Relaxed structures: I-42m Ag2BaGeS4(001) on P21/c ZrO2(11-1)

2 cells of Ag2BaGeS4(001) on 2 of ZrO2(11-1), with [100] along [101]; the film is strained by −0.3% and −3.9% in the plane and +3.2% along its normal. The learned potential PET-MAD placed the film on the substrate, for up to three pairs of terminations. DFT then relaxed up to 6 Å on each side of the interface, with the rest of the substrate held and the rest of the film rigid, and the same atoms of each slab alone.

The strained slab of I-42m Ag2BaGeS4(001) alone (24 Ag, 12 Ba, 12 Ge and 48 S atoms), relaxed in r2SCAN+rVV10:
96
Lattice="6.7735 0 0 -0.2732 13.1328 0 0 0 38.4" pbc="T T F"
S 4.168 2.386 7.523
S 1.464 6.278 7.525
S 4.032 8.954 7.523
S 1.327 12.844 7.525
Ag 2.819 4.334 7.589
Ag 2.682 10.9 7.588
Ge 2.889 1.045 8.724
Ge 2.753 7.612 8.723
Ba 6.214 4.319 9.039
Ba 6.078 10.886 9.04
S 1.586 2.25 10.094
S 4.073 6.401 10.073
S 1.449 8.816 10.094
S 3.937 12.968 10.074
Ag 2.828 4.331 10.771
Ag 2.692 10.896 10.77
Ag 6.279 1.041 10.989
Ag 6.142 7.607 10.988
S 4.93 3.065 11.756
S 0.724 5.586 11.754
S 4.793 9.631 11.756
S 0.588 12.152 11.754
Ba 2.898 1.038 13.033
Ge 6.216 4.324 13.025
Ba 2.762 7.605 13.033
Ge 6.08 10.89 13.025
S 0.756 3.072 14.284
S 4.905 5.579 14.283
S 0.62 9.638 14.284
S 4.769 12.145 14.283
Ag 6.292 1.04 15.1
Ag 2.835 4.318 15.098
Ag 6.155 7.606 15.1
Ag 2.698 10.884 15.098
S 4.17 2.3 15.87
S 1.496 6.336 15.874
S 4.033 8.866 15.87
S 1.359 12.902 15.874
Ge 2.898 1.041 17.155
Ba 6.217 4.322 17.163
Ge 2.761 7.607 17.155
Ba 6.08 10.888 17.163
S 1.587 2.296 18.412
S 4.075 6.355 18.414
S 1.45 8.862 18.412
S 3.938 12.921 18.414
Ag 6.29 1.034 19.228
Ag 2.836 4.323 19.23
Ag 6.153 7.601 19.228
Ag 2.7 10.889 19.23
S 4.95 3.053 20.004
S 0.715 5.583 20
S 4.814 9.619 20.004
S 0.578 12.149 20
Ba 2.898 1.038 21.293
Ge 6.216 4.324 21.285
Ba 2.762 7.605 21.293
Ge 6.08 10.89 21.285
S 0.756 3.072 22.544
S 4.905 5.579 22.542
S 0.62 9.638 22.544
S 4.769 12.145 22.542
Ag 6.292 1.04 23.36
Ag 2.835 4.318 23.358
Ag 6.155 7.606 23.36
Ag 2.698 10.884 23.358
S 4.17 2.3 24.13
S 1.496 6.336 24.134
S 4.033 8.866 24.13
S 1.359 12.902 24.134
Ge 2.898 1.041 25.415
Ba 6.217 4.322 25.423
Ge 2.761 7.607 25.415
Ba 6.08 10.888 25.423
S 1.57 2.293 26.652
S 4.091 6.358 26.654
S 1.434 8.859 26.652
S 3.954 12.925 26.654
Ag 2.83 4.327 27.485
Ag 2.693 10.893 27.485
Ag 6.287 1.037 27.626
Ag 6.15 7.604 27.626
S 4.949 3.099 28.313
S 0.713 5.545 28.319
S 4.813 9.666 28.313
S 0.577 12.112 28.319
Ba 2.897 1.043 29.4
Ba 2.76 7.61 29.4
Ge 6.217 4.323 29.684
Ge 6.08 10.889 29.684
Ag 6.282 1.038 30.841
Ag 6.145 7.605 30.841
S 0.784 3.025 30.877
S 4.872 5.618 30.875
S 0.647 9.591 30.877
S 4.735 12.185 30.875
